Relaxed structures from a DFT study of CH3N(CH)CH3 adsorbed on Co(0001)

They can include metastable forms and reference structures, such as a clean host or a free molecule. Learned potentials proposed many of the starting structures, and made any amorphous part.

A slab (C3Co64H7N, net moment 102.8 μB), relaxed in rev-vdW-DF2 with the first 32 atoms held:
75
Lattice="9.913 0 0 -4.9565 8.5849 0 0 0 22.5" pbc="T T F"
Co 0 1.431 6
Co 2.478 1.431 6
Co 4.957 1.431 6
Co 7.435 1.431 6
Co -1.239 3.577 6
Co 1.239 3.577 6
Co 3.717 3.577 6
Co 6.196 3.577 6
Co -2.478 5.723 6
Co 0 5.723 6
Co 2.478 5.723 6
Co 4.957 5.723 6
Co -3.717 7.87 6
Co -1.239 7.87 6
Co 1.239 7.87 6
Co 3.717 7.87 6
Co 1.239 0.715 8.001
Co 3.717 0.715 8.001
Co 6.196 0.715 8.001
Co 8.674 0.715 8.001
Co 0 2.862 8.001
Co 2.478 2.862 8.001
Co 4.957 2.862 8.001
Co 7.435 2.862 8.001
Co -1.239 5.008 8.001
Co 1.239 5.008 8.001
Co 3.717 5.008 8.001
Co 6.196 5.008 8.001
Co -2.478 7.154 8.001
Co 0 7.154 8.001
Co 2.478 7.154 8.001
Co 4.957 7.154 8.001
Co 0.006 1.43 10.031
Co 7.444 1.431 10.029
Co -1.232 3.573 10.037
Co 1.247 3.574 10.034
Co 3.727 3.577 10.033
Co 6.202 3.575 10.035
Co -2.468 5.728 10.036
Co 0.005 5.723 10.039
Co 2.487 5.721 10.036
Co 4.966 5.721 10.034
Co -3.701 7.862 10.035
Co 1.243 7.861 10.037
Co 3.726 7.867 10.035
Co 2.501 1.419 10.058
Co 4.948 1.419 10.054
Co -1.24 7.872 10.053
Co 1.211 0.724 11.949
Co 6.235 0.732 11.955
Co 8.678 0.712 11.977
Co 0.009 2.862 11.976
Co 2.48 2.881 11.963
Co 4.966 2.877 11.969
Co 7.436 2.861 11.978
Co -1.242 4.973 11.965
Co 1.25 5.002 11.973
Co 3.726 5.01 11.977
Co 6.201 5.011 11.979
Co 0.045 7.149 12.009
Co 2.494 7.151 11.976
Co 4.964 7.151 11.973
Co 3.73 0.754 12.116
Co -2.513 7.122 12.058
C -1.29 7.764 13.352
H -0.419 7.084 13.735
H 1.461 0.281 14.23
N 3.575 0.332 14.174
H 5.658 0.424 14.512
C 2.301 0.618 14.857
C 4.723 0.65 15.042
H 2.219 1.697 15.041
H 4.702 1.721 15.285
H 2.264 0.067 15.815
H 4.668 0.058 15.974

A slab (C3Co64H7N, net moment 102.9 μB), relaxed in rev-vdW-DF2 with the first 32 atoms held:
75
Lattice="9.913 0 0 -4.9565 8.5849 0 0 0 22.5" pbc="T T F"
Co 0 1.431 6
Co 2.478 1.431 6
Co 4.957 1.431 6
Co 7.435 1.431 6
Co -1.239 3.577 6
Co 1.239 3.577 6
Co 3.717 3.577 6
Co 6.196 3.577 6
Co -2.478 5.723 6
Co 0 5.723 6
Co 2.478 5.723 6
Co 4.957 5.723 6
Co -3.717 7.87 6
Co -1.239 7.87 6
Co 1.239 7.87 6
Co 3.717 7.87 6
Co 1.239 0.715 8.001
Co 3.717 0.715 8.001
Co 6.196 0.715 8.001
Co 8.674 0.715 8.001
Co 0 2.862 8.001
Co 2.478 2.862 8.001
Co 4.957 2.862 8.001
Co 7.435 2.862 8.001
Co -1.239 5.008 8.001
Co 1.239 5.008 8.001
Co 3.717 5.008 8.001
Co 6.196 5.008 8.001
Co -2.478 7.154 8.001
Co 0 7.154 8.001
Co 2.478 7.154 8.001
Co 4.957 7.154 8.001
Co -0.006 1.419 10.045
Co 2.485 1.431 10.04
Co 4.963 1.428 10.024
Co -1.233 3.572 10.032
Co 1.247 3.571 10.038
Co 3.722 3.573 10.044
Co 6.197 3.57 10.032
Co -2.473 5.719 10.038
Co 0.007 5.716 10.031
Co 2.486 5.72 10.024
Co 4.959 5.717 10.031
Co -3.711 7.866 10.031
Co -1.236 7.87 10.032
Co 7.444 1.413 10.065
Co 1.247 7.868 10.056
Co 3.714 7.876 10.064
Co 1.265 0.713 11.968
Co 3.733 0.712 11.977
Co 4.966 2.845 11.976
Co 0.015 2.876 11.967
Co 2.489 2.863 11.986
Co 7.428 2.883 11.958
Co -1.236 5.004 11.976
Co 1.249 5.016 11.973
Co 3.714 5.017 11.975
Co 6.196 5.003 11.975
Co -2.476 7.15 11.977
Co -0.029 7.132 11.965
Co 4.977 7.131 11.958
Co 6.199 0.693 12.056
Co 8.713 0.733 12.08
Co 2.465 7.163 12.055
C 2.168 8.405 13.512
N 8.306 0.505 14.065
H 7.29 2.351 14.301
H 4.441 7.288 14.313
H 1.521 7.999 14.321
C 7.967 1.696 14.872
C 4.209 8.203 14.879
H 0.186 0.14 15.127
H -1.027 2.245 15.117
H 7.454 1.388 15.803
H 3.681 7.916 15.809

A slab (C3Co64H7N, net moment 102.9 μB), relaxed in rev-vdW-DF2 with the first 32 atoms held:
75
Lattice="9.913 0 0 -4.9565 8.5849 0 0 0 22.5" pbc="T T F"
Co 0 1.431 6
Co 2.478 1.431 6
Co 4.957 1.431 6
Co 7.435 1.431 6
Co -1.239 3.577 6
Co 1.239 3.577 6
Co 3.717 3.577 6
Co 6.196 3.577 6
Co -2.478 5.723 6
Co 0 5.723 6
Co 2.478 5.723 6
Co 4.957 5.723 6
Co -3.717 7.87 6
Co -1.239 7.87 6
Co 1.239 7.87 6
Co 3.717 7.87 6
Co 1.239 0.715 8.001
Co 3.717 0.715 8.001
Co 6.196 0.715 8.001
Co 8.674 0.715 8.001
Co 0 2.862 8.001
Co 2.478 2.862 8.001
Co 4.957 2.862 8.001
Co 7.435 2.862 8.001
Co -1.239 5.008 8.001
Co 1.239 5.008 8.001
Co 3.717 5.008 8.001
Co 6.196 5.008 8.001
Co -2.478 7.154 8.001
Co 0 7.154 8.001
Co 2.478 7.154 8.001
Co 4.957 7.154 8.001
Co 2.483 1.427 10.019
Co 4.963 1.429 10.04
Co -1.235 3.574 10.025
Co 1.25 3.571 10.027
Co 3.723 3.574 10.04
Co 6.199 3.572 10.036
Co -2.473 5.719 10.03
Co 0.005 5.72 10.034
Co 2.486 5.717 10.029
Co 4.96 5.724 10.036
Co -1.23 7.872 10.031
Co 1.243 7.867 10.029
Co 0.003 1.411 10.07
Co 7.454 1.417 10.052
Co -3.709 7.871 10.053
Co 3.724 7.877 10.056
Co 0.01 2.893 11.948
Co 3.712 0.712 11.977
Co 6.181 0.712 11.972
Co 2.478 2.851 11.971
Co 4.955 2.859 11.984
Co 7.424 2.874 11.961
Co -1.237 5.006 11.97
Co 1.243 5.006 11.971
Co 3.712 4.999 11.974
Co 6.201 5.002 11.97
Co -2.439 7.138 11.965
Co 2.449 7.13 11.955
Co 4.952 7.131 12.014
Co 0.004 7.15 11.975
Co 1.267 0.716 12.062
Co 8.645 0.729 12.117
C 0.129 0 13.395
H 5.22 7.513 13.804
N 9.065 0.685 14.172
H 0.262 2.486 14.221
H 2.956 7.532 14.518
C -0.459 1.935 14.846
H -1.351 2.553 15.016
C 3.243 8.453 15.044
H 7.292 0.439 15.281
H 0.028 1.7 15.811
H 3.777 8.202 15.978
